Relaxed structures from a DFT study of the aqueous cleavage of the Sn-O bond of Sn(OH)3-OZn(OH)(H2O)2 (a cluster model of an oxide of In, Ga, Zn or Sn, such as IGZO or ITO) by OH⁻; 3 further explicit waters, hydrolysis

They can include metastable forms and fragments. Learned potentials proposed many of the starting structures.

The reactants' complex (15 H, 11 O, 1 Sn and 1 Zn atoms, charge -1, singlet), relaxed in B3LYP-D4 in a continuum of water:
28
pbc="F F F"
O -0.717 -3.173 -1.05
Zn -0.673 -1.687 0.151
O -2.193 -0.396 -0.331
O -0.622 -1.791 2.182
O 0.893 -0.461 0.029
Sn 0.838 1.469 0.991
O 0.72 0.323 2.758
O 2.898 1.491 0.932
O -1.253 1.516 1.117
O 1.007 3.282 1.961
O -1.015 0.667 -2.531
O 0.243 -1.767 -3.114
O 0.552 2.246 -0.92
H -0.107 -3.871 -0.771
H -1.951 0.383 0.277
H -1.922 -0.045 -1.224
H -0.094 -0.964 2.499
H -1.486 -1.759 2.622
H 1.605 0.099 3.083
H 3.216 0.661 0.546
H -1.524 1.424 2.043
H 0.126 3.667 2.08
H -0.506 -0.14 -2.779
H -0.397 1.223 -1.985
H -0.07 -2.146 -3.948
H 1.132 -0.343 -0.903
H -0.108 -2.373 -2.396
H 1.408 2.466 -1.317

The products' complex (15 H, 11 O, 1 Sn and 1 Zn atoms, charge -1, singlet), relaxed in B3LYP-D4 in a continuum of water:
28
pbc="F F F"
O 2.894 -3.294 1.191
Zn 1.736 -1.967 0.487
O -0.282 -2.3 0.562
O 1.922 -0.148 1.339
O 1.779 -1.55 -1.498
Sn -1.036 1.378 -0.942
O -0.798 2.79 -2.44
O 0.948 1.57 -0.288
O -0.223 -0.147 -2.14
O -2.952 0.867 -1.566
O -0.182 0.225 3.025
O -1.639 2.961 0.252
O -1.396 0.011 0.65
H 2.793 -4.124 0.703
H -0.569 -2.786 1.35
H -0.772 -1.399 0.584
H 1.291 -0.056 2.098
H 1.569 0.55 0.673
H -0.407 2.365 -3.218
H 1.067 2.449 0.101
H -0.929 -0.705 -2.498
H -0.711 0.226 2.179
H -0.224 1.134 3.356
H -1.839 2.634 1.142
H -3.222 1.465 -2.279
H 0.966 -0.964 -1.774
H 2.573 -1.077 -1.79
H -2.354 -0.107 0.742
